Relaxed crystal structures

CaSn2O4 (Imma), relaxed in r2SCAN+rVV10:
{"group": "Imma", "cell": {"a": 6.224, "b": 7.509, "c": 9.075}, "sites": [["Ca", "4a", 0, 0, 0], ["Sn", "4c", 0.25, 0.25, 0.25], ["Sn", "4e", 0, 0.25, 0.6321], ["O", "8h", 0, 0.0676, 0.2489], ["O", "8i", 0.2446, 0.25, 0.0186]]}

Ca4SnO5 (I4/m), relaxed in r2SCAN+rVV10:
{"group": "I4/m", "cell": {"a": 7.672, "c": 4.833}, "sites": [["Sn", "2a", 0, 0, 0], ["Ca", "8h", 0.1985, 0.3968, 0], ["O", "2b", 0, 0, 0.5], ["O", "8h", 0.3129, 0.1071, 0]]}

Ca4SnO5 (I4), relaxed in r2SCAN+rVV10:
{"group": "I4", "cell": {"a": 7.546, "c": 4.979}, "sites": [["Ca", "8c", 0.1015, 0.299, 0], ["Sn", "2a", 0, 0, 0.5166], ["O", "2a", 0, 0, 0.1139], ["O", "8c", 0.1052, 0.3105, 0.4841]]}

Cs2CaSnCl6 (P4), relaxed in r2SCAN+rVV10:
{"group": "P4", "cell": {"a": 7.626, "c": 5.555}, "sites": [["Sn", "1a", 0, 0, 0.01], ["Ca", "1b", 0.5, 0.5, 0.0233], ["Cs", "2c", 0, 0.5, 0.521], ["Cl", "1a", 0, 0, 0.4767], ["Cl", "1b", 0.5, 0.5, 0.5234], ["Cl", "4d", 0.3, 0.2099, 0.024]]}

NaCaSnCl5 (Cm), relaxed in r2SCAN+rVV10:
{"group": "Cm", "cell": {"a": 12.567, "b": 5.612, "c": 9.129, "beta": 135.19}, "sites": [["Sn", "2a", 0, 0, 0], ["Ca", "2a", 0.4114, 0, 0.5972], ["Na", "2a", 0.5857, 0, 0.3826], ["Cl", "2a", 0.4985, 0, -0.0205], ["Cl", "2a", 0.8911, 0, 0.593], ["Cl", "2a", 0.114, 0, 0.3938], ["Cl", "2a", 0.3015, 0, 0.216], ["Cl", "2a", 0.69, 0, 0.7673]]}

CaSnSCl2 (Imm2), relaxed in r2SCAN+rVV10:
{"group": "Imm2", "cell": {"a": 3.91, "b": 5.519, "c": 13.353}, "sites": [["Sn", "2a", 0, 0, 0], ["Ca", "2a", 0, 0, 0.7176], ["Cl", "2b", 0, 0.5, 0.0696], ["Cl", "2b", 0, 0.5, 0.695], ["S", "2b", 0, 0.5, 0.3664]]}

LiCaSnCl5 (P1), relaxed in r2SCAN+rVV10:
{"group": "P1", "cell": {"a": 6.717, "b": 7.683, "c": 5.588, "alpha": 60.71, "beta": 62.8, "gamma": 81.42}, "sites": [["Sn", "1a", 0, 0, 0.01], ["Ca", "1a", 0.1818, 0.5669, 0.6734], ["Li", "1a", 0.7284, 0.4465, 0.5546], ["Cl", "1a", -0.0452, -0.1006, 0.541], ["Cl", "1a", 0.1273, 0.5556, 0.2073], ["Cl", "1a", 0.7885, 0.3241, 1.0114], ["Cl", "1a", 0.3948, 0.2342, 0.7893], ["Cl", "1a", 0.5892, 0.7635, 0.354]]}

NaCaSnCl5 (P1), relaxed in r2SCAN+rVV10:
{"group": "P1", "cell": {"a": 6.792, "b": 7.054, "c": 5.66, "alpha": 65.37, "beta": 67.36, "gamma": 82.16}, "sites": [["Sn", "1a", 0, 0, 0.01], ["Ca", "1a", 0.2286, 0.5968, 0.6171], ["Na", "1a", 0.7931, 0.3818, 0.4322], ["Cl", "1a", 0.0273, -0.0179, 0.4665], ["Cl", "1a", 0.1926, 0.5935, 0.1366], ["Cl", "1a", 0.8364, 0.3959, 0.9117], ["Cl", "1a", 0.3906, 0.2146, 0.7307], ["Cl", "1a", 0.6164, 0.7671, 0.3522]]}

NaCaSnCl3F2 (Cm), relaxed in r2SCAN:
{"group": "Cm", "cell": {"a": 11.695, "b": 5.577, "c": 9.96, "beta": 141.06}, "sites": [["Sn", "2a", 0, 0, 0], ["Ca", "2a", 0.4305, 0, 0.6117], ["Na", "2a", 0.5594, 0, 0.404], ["Cl", "2a", 0.5057, 0, -0.0436], ["Cl", "2a", 0.9092, 0, 0.6161], ["Cl", "2a", 0.0515, 0, 0.3226], ["F", "2a", 0.3119, 0, 0.3016], ["F", "2a", 0.6829, 0, 0.7287]]}

NaCaSnBrCl4 (Cm), relaxed in r2SCAN+rVV10:
{"group": "Cm", "cell": {"a": 12.601, "b": 5.745, "c": 9.311, "beta": 135.36}, "sites": [["Sn", "2a", 0, 0, 0], ["Ca", "2a", 0.4078, 0, 0.5899], ["Na", "2a", 0.5907, 0, 0.3937], ["Br", "2a", 0.4986, 0, 0.9847], ["Cl", "2a", 0.8935, 0, 0.6003], ["Cl", "2a", 0.1114, 0, 0.3868], ["Cl", "2a", 0.3042, 0, 0.2209], ["Cl", "2a", 0.6886, 0, 0.7659]]}

NaCaSnBrCl4 (P21/c), relaxed in r2SCAN+rVV10:
{"group": "P2_1/c", "cell": {"a": 8.518, "b": 7.825, "c": 12.075, "beta": 88.02}, "sites": [["Sn", "4e", 0.9764, -0.0128, 0.166], ["Na", "4e", 0.4841, -0.0171, 0.1748], ["Ca", "4e", 0.2636, 0.5824, -0.0046], ["Br", "4e", 0.2383, 0.3419, 0.1866], ["Cl", "4e", 0.0345, 0.1762, 0.4254], ["Cl", "4e", 0.4665, 0.1425, 0.3933], ["Cl", "4e", 0.2807, 0.5545, 0.4877], ["Cl", "4e", 0.2158, 0.8278, 0.2756]]}

NaCaSnBrCl4 (P21/c), relaxed in r2SCAN+rVV10:
{"group": "P2_1/c", "cell": {"a": 8.617, "b": 8.347, "c": 11.749, "beta": 88.69}, "sites": [["Sn", "4e", 0.9948, -0.0463, 0.1666], ["Ca", "4e", 0.4895, -0.0538, 0.1774], ["Na", "4e", 0.2547, 0.5193, -0.0053], ["Br", "4e", 0.236, 0.3195, 0.1951], ["Cl", "4e", 0.0053, 0.1807, 0.4281], ["Cl", "4e", 0.4972, 0.1297, 0.3763], ["Cl", "4e", 0.2999, 0.5206, 0.4921], ["Cl", "4e", 0.2207, 0.8355, 0.2879]]}
